Relaxed structures from a DFT study of these cases:
- an O vacancy with added S near the interface of amorphous Al2O3 on amorphous InGaZn4O7
- an O vacancy near the interface of amorphous Al2O3 on amorphous InGaZn4O7

They can include metastable forms and reference structures, such as a clean host or a free molecule. Learned potentials proposed many of the starting structures, and made any amorphous part.

A periodic cell (Al52Ga11In11O154SZn44, charge +2), relaxed in r2SCAN:
273
Lattice="11 0 0 0 11 0 0 0 25.5228" pbc="T T T"
O 2.156 0.338 0.042
Al 3.595 1.371 0.078
Zn 3.545 4.411 0.065
Zn 0.522 1.329 0.23
O 5.495 3.903 0.177
O 8.532 7.767 0.195
Al 10.664 4.584 0.385
Zn 2.226 6.992 0.421
Zn 5.064 8.653 0.429
Ga 6.612 0.516 0.542
Zn 10.487 7.913 0.458
O 6.968 9.747 0.629
In 7.537 5.825 0.684
O 3.185 8.856 0.825
Zn 8.6 2.33 1.442
O 2.976 5.606 1.466
O 5.99 7.2 1.459
O 3.935 1.903 1.733
O 10.394 1.568 1.857
O 7.722 3.986 2.096
O 0.86 7.614 2.097
O 6.833 1.396 2.153
O 10.83 4.481 2.175
In 7.723 8.45 2.151
In 5.662 3.196 2.258
Zn 4.452 6.499 2.403
Zn 1.334 5.71 2.597
O 8.681 6.603 2.565
Zn 2.351 8.896 2.663
Zn 10.706 10.896 2.791
O 9.522 9.371 2.961
Ga 3.042 0.957 3.074
O 1.661 10.688 3.061
Zn 0.322 2.78 3.182
O 4.879 4.836 3.341
Zn 10.476 7.697 3.523
In 8.936 4.832 3.64
O 3.798 7.895 3.638
O 6.942 9.571 3.696
Zn 6.318 0.553 3.818
O 2.142 2.436 3.826
O 4.407 10.949 3.779
O 1.945 5.493 4.457
Zn 5.191 9.028 4.454
O 5.321 2.416 4.564
Ga 8.657 10.037 4.61
O 10.186 3.386 4.725
In 3.398 3.862 4.695
O 10.3 0.169 4.792
Zn 5.736 5.816 4.808
O 0.955 8.411 4.815
O 9.934 6.343 5.036
Zn 2.616 7.314 5.1
Zn 1.108 10.372 5.158
O 7.547 5.041 5.265
O 7.65 0.456 5.354
Zn 4.413 0.75 5.649
O 6.366 7.428 5.577
In 0.357 4.88 5.741
Zn 9.44 1.616 5.842
O 8.936 8.684 5.823
Ga 8.144 6.908 5.926
O 2.545 0.353 6.105
O 4.665 4.721 6.071
In 6.463 3.321 6.153
O 4.984 9.862 6.229
O 1.817 3.63 6.636
In 10.786 8.06 6.567
O 3.337 7.783 6.83
Zn 1.506 1.699 6.881
Zn 6.646 10.779 6.903
O 8.213 2.493 7.09
Zn 5.433 8.163 7.231
O 5.464 1.48 7.294
Zn 3.05 9.729 7.28
O 0.58 6.269 7.392
O 0.946 9.524 7.423
O 10.72 1.499 7.494
O 8.701 6.915 7.747
Zn 4.722 5.154 7.937
O 6.27 4.043 8.211
Zn 2.333 6.901 8.161
O 6.754 9.474 8.322
Zn 9.748 2.847 8.471
Ga 1.942 3.849 8.503
Zn 0.057 10.844 8.489
Zn 6.956 2.273 8.597
O 5.593 6.779 8.586
Zn 4.12 1.294 8.656
Zn 7.31 5.658 8.748
Zn 10.252 5.81 8.849
O 2.362 2.074 8.859
O 3.093 5.188 8.92
O 3.887 10.395 9.015
O 8.842 4.503 9.137
In 8.334 8.476 9.296
O 0.413 4.138 9.435
O 9.503 10.205 9.508
O 2.451 7.529 9.998
Zn 5.736 10.079 9.956
O 6.587 1.06 10.091
O 9.028 2.091 10.212
O 10.332 7.261 10.178
O 1.06 10.806 10.2
O 4.478 2.657 10.448
Zn 5.669 7.322 10.443
O 7.576 6.889 10.47
Ga 8.389 0.34 10.571
In 2.837 9.581 10.706
Ga 8.562 3.792 10.827
Zn 3.391 5.791 10.828
In 1.842 1.55 10.92
Ga 0.928 7.306 11.016
O 7.412 9.785 11.086
O 4.757 8.867 11.239
Zn 10.61 9.896 11.294
Ga 5.985 2.196 11.409
O 6.824 3.823 11.418
Zn 0.415 4.344 11.4
S 3.452 3.485 11.469
O 9.611 4.929 11.827
O 3.267 0.309 11.897
O 4.947 6.203 11.947
Zn 8.953 6.87 11.862
O 1.568 5.846 12.047
O 1.136 8.837 11.997
O 0.479 2.551 12.147
O 9.399 0.186 12.196
Zn 6.409 5.244 12.727
O 9.477 8.491 12.808
Ga 10.017 1.7 13.004
Zn 4.832 7.92 12.98
Zn 7.906 9.677 12.986
O 5.639 1.522 13.126
O 8.484 2.705 13.261
Al 3.985 0.586 13.455
Zn 9.187 4.606 13.74
O 7.952 6.097 13.669
Zn 0.152 8.622 13.703
Zn 4.185 3.432 13.816
Al 2.045 6.147 13.782
O 3.087 7.578 13.822
O 6.399 8.388 14.089
Zn 1.38 2.733 14.177
O 3.132 1.842 14.267
Ga 6.994 2.348 14.274
O 6.06 4.035 14.339
O 0.046 1.242 14.407
O 2.631 4.592 14.393
O 4.21 10.044 14.398
O 10.761 4.008 14.505
O 0.615 6.833 14.584
O 7.24 10.719 14.588
Al 7.528 7.285 14.941
O 1.289 9.719 14.853
Al 2.862 8.91 14.956
Al 5.824 9.807 15.241
Al 0.319 0.024 15.575
O 7.7 1.899 15.922
O 9.042 7.815 15.873
Al 8.085 0.204 16.048
Al 10.647 6.98 15.994
O 9.665 10.425 15.981
Al 5.864 4.806 16.073
O 4.24 5.695 16.056
Al 10.829 3.899 16.216
Al 3.113 4.254 16.209
O 6.675 6.436 16.186
O 4.633 3.245 16.267
O 1.532 3.266 16.32
O 5.358 0.178 16.585
O 3.059 8.25 16.577
O 6.396 8.923 16.698
O 10.176 5.507 16.765
O 7.401 4.234 16.992
O 0.819 0.587 17.081
O 0.229 8.25 17.114
Al 9.635 9.063 17.086
Al 4.875 1.772 17.208
O 9.824 3.008 17.289
Al 3.567 6.51 17.519
Al 1.603 1.991 17.586
Al 7.948 2.606 17.594
Al 8.62 5.314 17.682
Al 6.421 7.447 17.795
O 7.739 10.953 17.787
O 2.883 4.823 17.894
Al 1.841 8.62 17.867
O 3.276 1.52 17.962
Al 6.075 10.232 18.015
O 6.192 2.375 18.286
O 5.065 6.481 18.473
O 7.81 6.617 18.552
O 2.415 7.205 18.68
O 9.441 9.445 18.774
O 2.186 10.035 18.823
O 1.082 2.952 18.964
O 8.799 1.901 19.097
O 5.9 8.789 19.072
Al 10.198 3.072 19.173
O 9.138 4.558 19.229
O 5.084 0.144 19.341
Al 8.92 0.153 19.317
Al 3.316 0.314 19.272
Al 2.461 4.224 19.508
Al 5.731 3.133 19.79
O 3.922 3.171 20.085
O 6.456 4.72 20.13
O 1.097 5.307 20.119
Al 9.981 8.508 20.146
Al 8.147 5.641 20.248
Al 5.181 5.942 20.16
O 0.708 8.415 20.162
O 10.655 0.267 20.3
Al 2.002 6.976 20.392
O 9.28 7.015 20.531
Al 1.157 10.151 20.451
Al 5.008 8.661 20.611
O 7.719 10.824 20.609
O 3.535 5.614 20.657
O 2.434 0.414 20.804
Al 6.071 0.374 20.92
O 10.527 3.021 20.993
O 3.276 8.359 21.016
O 5.841 2.092 21.195
O 5.84 7.186 21.231
Al 0.557 4.359 21.476
Al 10.721 1.423 21.729
O 9.508 9.211 21.708
O 5.259 10.005 21.692
Al 4.164 2.673 21.869
O 2.196 3.748 22.069
O 8.35 5.565 22.103
O 1.805 6.655 22.185
Al 8.997 7.307 22.267
Al 8.367 10.49 22.284
O 0.929 10.077 22.384
Al 2.329 0.324 22.61
O 9.202 1.137 22.564
Al 3.264 5.362 22.555
O 3.922 1.171 22.791
O 4.691 4.12 22.821
Al 2.942 8.096 22.798
O 6.8 0.339 23.03
O 1.048 1.619 22.976
O 10.776 4.808 23.009
O 7.597 7.981 23.042
Al 5.945 7.25 23.138
O 4.183 6.854 23.191
O 10.414 7.507 23.33
O 7.529 3.389 23.424
Al 8.944 4.572 23.392
Al 10.59 9.332 23.42
Al 5.036 10.585 23.428
O 3.227 9.867 23.53
Al 7.867 1.672 23.592
Al 0.799 6.368 23.71
Al 1.623 3.269 23.817
Al 6.016 4.236 24.012
O 8.936 9.971 23.951
O 2.252 5.098 24.115
O 5.72 8.891 24.14
O 6.507 5.9 24.239
O 1.913 7.881 24.275
Al 7.669 8.915 24.604
O 3.012 2.754 24.78
O 5.02 0.436 25.118
O 0.377 3.163 25.148
O 0.274 9.567 25.127
Al 2.098 9.59 25.064
O 9.051 4.726 25.171
O 7.985 1.49 25.317
O 0.32 6.15 25.469

A periodic cell (Al52Ga11In11O154SZn44, charge +1, net moment 1 μB), relaxed in r2SCAN:
273
Lattice="11 0 0 0 11 0 0 0 25.5228" pbc="T T T"
Al 3.596 1.374 0.052
Zn 3.544 4.412 0.073
Zn 0.525 1.341 0.226
O 5.491 3.9 0.167
O 8.533 7.767 0.186
Al 10.66 4.587 0.382
Zn 2.211 7.001 0.432
Zn 5.06 8.65 0.426
Ga 6.604 0.51 0.545
Zn 10.479 7.911 0.486
O 6.968 9.742 0.623
In 7.527 5.814 0.691
O 3.18 8.868 0.811
Zn 8.59 2.319 1.445
O 5.972 7.204 1.442
O 2.97 5.611 1.46
O 3.934 1.899 1.706
O 10.387 1.563 1.832
O 7.711 3.97 2.084
O 0.863 7.614 2.103
O 6.827 1.382 2.151
O 10.83 4.477 2.166
In 7.714 8.437 2.153
In 5.658 3.192 2.272
Zn 4.449 6.496 2.41
O 8.629 6.57 2.529
Zn 1.333 5.697 2.607
Zn 2.371 8.898 2.657
Zn 10.68 10.886 2.75
O 9.527 9.343 2.957
O 1.657 10.694 3.003
Ga 3.046 0.967 3.053
Zn 0.309 2.771 3.183
O 4.871 4.838 3.343
In 8.924 4.825 3.634
Zn 10.513 7.71 3.558
O 3.8 7.903 3.636
O 6.949 9.58 3.692
Zn 6.314 0.566 3.836
O 2.136 2.427 3.817
O 4.392 10.95 3.779
O 5.337 2.412 4.545
O 1.938 5.504 4.465
Zn 5.204 9.024 4.461
Ga 8.664 10.036 4.612
O 10.169 3.372 4.716
In 3.385 3.863 4.71
O 10.304 0.171 4.76
Zn 5.743 5.82 4.808
O 0.979 8.451 4.846
O 9.929 6.366 5.003
Zn 1.138 10.417 5.042
Zn 2.63 7.31 5.11
O 7.553 5.047 5.27
O 7.662 0.456 5.358
O 6.379 7.441 5.569
Zn 4.387 0.736 5.651
In 0.338 4.876 5.745
Zn 9.438 1.622 5.829
O 8.953 8.703 5.849
Ga 8.16 6.917 5.923
O 2.51 0.309 6.117
In 6.469 3.324 6.145
O 4.677 4.721 6.067
O 4.987 9.865 6.23
O 1.83 3.62 6.62
In 10.809 8.093 6.592
O 3.369 7.759 6.835
Zn 1.502 1.699 6.881
Zn 6.651 10.781 6.903
O 8.215 2.486 7.103
Zn 5.444 8.159 7.231
O 5.456 1.479 7.278
Zn 3.045 9.702 7.293
O 0.569 6.267 7.393
O 10.716 1.456 7.492
O 1.018 9.372 7.643
O 8.688 6.902 7.752
Zn 4.711 5.17 7.927
O 6.255 4.043 8.213
Zn 2.3 6.944 8.169
O 6.764 9.475 8.326
Zn 9.751 2.822 8.476
Ga 1.942 3.863 8.486
Zn 0.086 10.817 8.484
Zn 4.113 1.294 8.636
Zn 6.935 2.273 8.585
O 5.596 6.78 8.596
Zn 7.306 5.65 8.745
Zn 10.244 5.8 8.838
O 2.369 2.088 8.856
O 3.082 5.208 8.915
O 3.904 10.4 9.021
O 8.836 4.489 9.141
In 8.344 8.466 9.291
O 0.413 4.122 9.434
O 9.518 10.198 9.522
O 2.462 7.534 10.024
Zn 5.745 10.08 9.953
O 6.607 1.067 10.09
O 10.321 7.238 10.198
O 1.083 10.835 10.207
O 9.078 2.08 10.256
Zn 5.673 7.331 10.446
O 4.48 2.657 10.461
O 7.575 6.89 10.481
Ga 8.4 0.338 10.575
In 2.84 9.591 10.701
Ga 8.567 3.783 10.828
Zn 3.399 5.805 10.815
In 1.862 1.578 10.915
Ga 0.924 7.304 11.016
O 7.414 9.793 11.096
O 4.76 8.875 11.249
Zn 10.645 9.935 11.268
Ga 5.989 2.187 11.411
O 6.833 3.81 11.434
Zn 0.412 4.346 11.391
S 3.465 3.505 11.478
O 9.61 4.919 11.836
O 3.263 0.314 11.91
Zn 8.954 6.863 11.866
O 4.949 6.205 11.953
O 1.103 8.841 11.999
O 1.563 5.845 12.054
O 9.415 0.159 12.213
O 0.495 2.557 12.167
Zn 6.409 5.241 12.722
O 9.422 8.432 12.913
Ga 10.025 1.691 12.994
Zn 4.831 7.918 12.978
Zn 7.907 9.675 12.989
O 5.641 1.516 13.133
O 8.492 2.689 13.278
Al 3.985 0.591 13.463
Zn 9.188 4.592 13.742
O 7.94 6.069 13.686
Zn 0.129 8.626 13.706
Zn 4.184 3.439 13.802
Al 2.041 6.149 13.781
O 3.082 7.583 13.819
O 6.387 8.38 14.103
Zn 1.381 2.74 14.169
O 3.138 1.85 14.28
Ga 6.992 2.345 14.275
O 6.056 4.029 14.345
O 0.04 1.256 14.42
O 2.635 4.598 14.399
O 4.204 10.05 14.408
O 10.773 4.027 14.512
O 0.625 6.84 14.6
O 7.234 10.714 14.596
Al 7.538 7.282 14.932
O 1.282 9.723 14.851
Al 2.855 8.913 14.95
Al 5.819 9.8 15.242
Al 0.316 0.029 15.576
O 7.696 1.897 15.929
O 9.038 7.811 15.896
Al 10.648 6.982 16
O 9.663 10.428 15.986
Al 8.081 0.203 16.05
Al 5.867 4.81 16.07
O 4.245 5.702 16.057
Al 10.835 3.905 16.219
Al 3.117 4.258 16.207
O 6.685 6.439 16.191
O 1.536 3.268 16.324
O 4.636 3.254 16.283
O 5.356 0.181 16.592
O 3.058 8.256 16.574
O 6.384 8.926 16.706
O 10.181 5.51 16.777
O 7.403 4.235 16.993
O 0.822 0.585 17.084
O 0.23 8.255 17.119
Al 9.636 9.065 17.089
Al 4.876 1.776 17.211
O 9.828 3.008 17.287
Al 3.566 6.516 17.516
Al 1.606 1.992 17.586
Al 7.95 2.609 17.593
Al 8.616 5.322 17.679
Al 6.421 7.449 17.793
O 7.739 10.948 17.79
O 2.881 4.83 17.892
Al 1.843 8.627 17.863
O 3.277 1.521 17.966
Al 6.072 10.234 18.019
O 6.197 2.374 18.289
O 5.062 6.487 18.473
O 7.804 6.618 18.559
O 2.414 7.211 18.676
O 9.443 9.446 18.777
O 2.187 10.038 18.825
O 1.083 2.954 18.963
O 8.801 1.901 19.093
O 5.903 8.791 19.076
Al 10.198 3.075 19.168
O 9.134 4.558 19.225
O 5.084 0.147 19.348
Al 8.918 0.153 19.316
Al 3.317 0.316 19.277
Al 2.461 4.229 19.506
Al 5.73 3.134 19.789
O 3.921 3.172 20.081
O 6.454 4.721 20.125
O 1.094 5.312 20.111
Al 9.983 8.509 20.146
Al 8.146 5.643 20.245
Al 5.18 5.943 20.157
O 0.709 8.42 20.165
O 10.655 0.271 20.298
Al 2.002 6.979 20.388
O 9.287 7.013 20.527
Al 1.155 10.156 20.454
O 3.533 5.615 20.649
Al 5.008 8.659 20.61
O 7.719 10.826 20.605
O 2.432 0.414 20.807
Al 6.074 0.376 20.932
O 10.524 3.026 20.987
O 3.277 8.357 21.01
O 5.839 2.096 21.194
O 5.841 7.184 21.228
Al 0.554 4.365 21.469
Al 10.718 1.429 21.726
O 9.505 9.213 21.702
O 5.258 10.002 21.69
Al 4.161 2.676 21.867
O 2.194 3.753 22.057
O 8.346 5.568 22.096
O 1.805 6.657 22.178
Al 8.996 7.308 22.263
Al 8.368 10.491 22.281
O 0.922 10.084 22.388
Al 2.324 0.328 22.616
O 9.199 1.14 22.559
Al 3.262 5.363 22.551
O 3.919 1.172 22.786
O 4.69 4.125 22.81
Al 2.943 8.095 22.794
O 6.797 0.342 23.011
O 1.046 1.63 22.964
O 10.771 4.814 22.999
O 7.597 7.984 23.035
Al 5.946 7.249 23.136
O 4.184 6.854 23.183
O 10.416 7.509 23.318
O 7.524 3.39 23.413
Al 8.939 4.575 23.389
Al 10.587 9.33 23.427
Al 5.034 10.574 23.426
O 3.228 9.861 23.516
Al 7.861 1.674 23.588
Al 0.799 6.372 23.708
Al 1.622 3.279 23.811
O 8.933 9.974 23.946
Al 6.011 4.237 24.009
O 2.248 5.101 24.106
O 5.717 8.889 24.132
O 6.508 5.899 24.229
O 1.913 7.88 24.268
Al 7.671 8.912 24.605
O 3.017 2.764 24.762
O 5.019 0.429 25.103
O 0.379 3.173 25.135
O 0.271 9.557 25.129
Al 2.093 9.59 25.053
O 9.05 4.727 25.161
O 7.971 1.486 25.309
O 2.152 0.348 25.507
O 0.315 6.155 25.463

A periodic cell (Al52Ga11In11O154SZn44, charge +1, net moment 1 μB), relaxed in r2SCAN:
273
Lattice="11 0 0 0 11 0 0 0 25.5228" pbc="T T T"
Al 3.64 1.339 0.028
Zn 3.55 4.357 0.046
Zn 0.569 1.312 0.196
O 5.504 3.856 0.185
O 8.59 7.744 0.19
Al 10.702 4.547 0.347
Zn 2.255 6.974 0.411
Zn 5.11 8.633 0.413
Ga 6.663 0.488 0.532
Zn 10.538 7.876 0.452
O 7.036 9.722 0.591
In 7.595 5.811 0.693
O 3.227 8.842 0.797
Zn 8.628 2.294 1.425
O 2.995 5.572 1.427
O 6.031 7.188 1.446
O 3.939 1.856 1.693
O 10.431 1.531 1.817
O 6.886 1.353 2.135
O 7.758 3.968 2.057
O 10.856 4.433 2.139
O 0.896 7.572 2.085
In 7.762 8.441 2.134
In 5.702 3.17 2.269
Zn 4.471 6.489 2.364
Zn 1.359 5.655 2.567
O 8.706 6.577 2.574
Zn 2.367 8.895 2.624
Zn 10.714 10.869 2.783
Ga 3.053 0.93 3.046
O 9.552 9.334 2.965
O 1.668 10.667 3.016
Zn 0.327 2.733 3.166
O 4.847 4.842 3.303
Zn 10.481 7.638 3.493
In 8.941 4.776 3.632
O 3.808 7.894 3.58
O 6.968 9.593 3.647
O 2.151 2.397 3.807
O 4.4 10.96 3.823
Zn 6.308 0.613 3.868
O 5.489 2.494 4.371
O 1.951 5.431 4.433
Zn 5.277 8.934 4.404
In 3.426 3.799 4.649
Ga 8.651 10.002 4.611
O 10.189 3.326 4.704
O 10.279 0.155 4.78
Zn 5.725 5.699 4.802
O 0.921 8.364 4.806
O 9.945 6.28 5.019
Zn 2.597 7.281 4.997
Zn 1.013 10.312 5.195
O 7.548 4.962 5.251
O 7.684 0.438 5.366
O 6.337 7.346 5.488
Zn 4.284 0.45 5.719
In 0.372 4.789 5.716
O 8.892 8.614 5.815
Zn 9.424 1.545 5.929
Ga 8.102 6.819 5.856
O 4.63 4.627 6.081
O 2.432 0.205 6.182
In 6.443 3.201 6.173
O 5.146 9.736 6.176
In 10.754 7.939 6.535
O 1.804 3.541 6.65
O 3.258 7.758 6.734
Zn 6.671 10.783 6.918
O 5.388 1.44 7.023
Zn 1.482 1.603 7.001
O 8.199 2.455 7.168
Zn 5.316 8.105 7.157
O 0.553 6.154 7.38
O 0.683 9.543 7.405
Zn 2.721 9.559 7.459
O 10.688 1.43 7.632
O 8.621 6.766 7.675
Zn 4.645 5.053 7.962
Zn 2.414 6.695 8.049
O 6.213 4.003 8.214
Zn 4.211 1.228 8.547
Ga 1.929 3.799 8.508
O 5.518 6.737 8.47
O 6.81 9.628 8.453
Zn 9.694 2.824 8.566
Zn 0.013 10.8 8.704
Zn 7.005 2.327 8.786
Zn 7.236 5.606 8.805
Zn 10.111 5.657 8.754
O 2.477 2.068 8.878
O 3.819 10.344 8.885
O 3.056 5.127 9.084
In 8.375 8.428 9.095
O 0.32 4.023 9.344
O 8.715 4.433 9.352
O 2.181 7.986 9.443
O 9.492 10.087 9.748
O 5.67 1.422 9.903
O 10.157 7.212 9.966
Zn 5.672 10.239 10.001
O 8.572 2.03 10.147
Zn 5.492 7.271 10.317
O 7.455 7.059 10.393
O 1.076 10.881 10.402
Ga 0.862 7.367 10.474
In 2.83 9.621 10.64
Ga 8.509 0.311 10.786
In 2.089 1.68 10.971
Ga 8.385 3.714 11.098
O 4.709 8.83 11.142
Zn 3.438 5.111 11.212
Ga 5.355 2.501 11.346
O 3.639 3.184 11.313
Zn 0.305 4.428 11.298
O 6.577 3.896 11.415
O 7.043 10.468 11.381
O 1.538 5.958 11.594
Zn 10.714 9.841 11.573
O 3.492 0.327 11.752
Zn 8.845 6.921 11.756
O 9.544 5.008 11.856
O 4.91 6.183 11.888
O 1.116 8.485 11.95
O 0.598 2.673 12.067
O 9.641 0.306 12.255
O 9.266 8.651 12.6
Zn 6.355 5.299 12.806
Zn 4.777 7.925 12.902
Ga 10.15 1.867 13.011
O 8.54 2.801 13.014
Zn 7.607 9.654 13.008
Al 1.609 7.072 13.077
O 5.594 1.726 13.151
Al 4.076 0.637 13.351
O 7.928 6.221 13.642
O 3.02 7.865 13.701
S 2.865 4.869 13.923
Zn 9.416 5.014 13.861
O 3.038 1.79 14.087
O 6.274 8.413 14.077
Ga 7.139 2.426 14.16
Zn 1.422 2.833 14.171
Zn 4.375 3.205 14.202
Zn 10.349 8.709 14.174
O 0.356 7.015 14.308
O 4.195 10.188 14.346
O 6.229 4.086 14.421
O 0.064 1.425 14.471
O 10.839 4.058 14.515
O 1.076 9.8 14.625
O 7.157 10.726 14.627
Al 2.737 9.183 14.838
Al 7.463 7.367 14.952
Al 5.711 9.853 15.29
Al 0.334 0.124 15.535
O 8.916 8.126 15.659
O 7.867 1.93 15.821
Al 8.092 0.199 16.021
O 9.712 10.503 15.964
Al 5.899 4.811 16.106
Al 0.334 6.738 16.061
O 4.609 3.224 16.232
O 4.207 5.653 16.161
O 6.661 6.458 16.198
O 1.659 3.062 16.283
Al 0.1 4.169 16.26
Al 2.957 4.303 16.413
O 3.047 8.683 16.445
O 1.468 5.489 16.456
O 9.954 5.721 16.495
O 5.362 0.212 16.607
O 6.265 8.914 16.706
O 7.416 4.254 17.003
O 0.333 8.247 17.021
Al 9.722 9.018 16.972
O 0.937 0.454 17.078
Al 4.902 1.792 17.235
O 10 3.219 17.248
Al 8.084 2.666 17.49
Al 1.655 1.896 17.609
Al 8.643 5.38 17.607
Al 3.585 6.268 17.731
Al 6.418 7.469 17.806
Al 1.951 8.738 17.777
O 7.753 10.914 17.752
O 3.338 1.502 18.026
Al 6.088 10.23 18.011
O 3.2 4.573 18.178
O 6.271 2.373 18.25
O 5.114 6.487 18.55
O 7.814 6.635 18.549
O 2.465 7.258 18.601
O 9.539 9.426 18.684
O 8.95 1.873 18.916
O 2.26 10.034 18.902
O 1.154 2.874 18.998
Al 10.284 3.124 19.096
O 5.981 8.798 19.101
Al 8.992 0.13 19.221
O 9.183 4.592 19.168
Al 3.392 0.317 19.336
O 5.161 0.151 19.373
Al 2.556 4.075 19.744
Al 5.836 3.07 19.787
O 6.521 4.67 20.131
O 1.141 5.317 20.054
Al 10.031 8.501 20.088
O 4.045 3.015 20.227
Al 8.193 5.647 20.198
Al 5.252 5.88 20.204
O 0.755 8.403 20.176
O 10.72 0.252 20.294
Al 2.009 6.985 20.337
O 9.357 6.996 20.495
Al 1.217 10.139 20.471
Al 5.073 8.607 20.606
O 7.838 10.824 20.566
O 3.61 5.532 20.682
Al 6.186 0.306 20.913
O 2.5 0.394 20.855
O 10.515 3.061 20.947
O 3.346 8.296 20.99
O 6.06 2.041 21.211
O 5.909 7.141 21.245
Al 0.505 4.439 21.424
Al 10.772 1.459 21.668
O 9.557 9.179 21.67
O 5.348 9.949 21.683
Al 4.44 2.554 21.929
O 2.133 3.807 21.961
O 8.375 5.566 22.062
O 1.843 6.637 22.148
Al 9.053 7.306 22.226
Al 8.474 10.492 22.251
O 0.991 10.046 22.408
O 9.273 1.145 22.546
Al 3.29 5.315 22.527
Al 2.388 0.301 22.635
O 4.039 1.094 22.812
O 4.738 4.057 22.848
Al 2.998 8.043 22.77
O 1.108 1.62 22.916
O 6.885 0.287 23.007
O 10.768 4.833 22.987
O 7.659 7.941 23.045
Al 6.003 7.21 23.14
O 4.234 6.796 23.181
O 10.461 7.49 23.311
O 7.557 3.374 23.421
Al 8.947 4.587 23.372
Al 10.656 9.3 23.418
Al 5.106 10.518 23.418
O 3.298 9.806 23.502
Al 7.922 1.655 23.565
Al 1.653 3.248 23.738
Al 0.838 6.345 23.683
O 9.013 9.95 23.923
Al 6.055 4.208 24.047
O 2.277 5.05 24.07
O 5.773 8.845 24.128
O 1.965 7.836 24.25
O 6.562 5.866 24.251
Al 7.742 8.893 24.582
O 3.046 2.716 24.712
Al 2.149 9.548 25.021
O 5.072 0.384 25.109
O 0.415 3.137 25.09
O 0.33 9.514 25.13
O 9.086 4.712 25.151
O 8.027 1.465 25.288
O 2.193 0.315 25.444
O 0.365 6.116 25.445
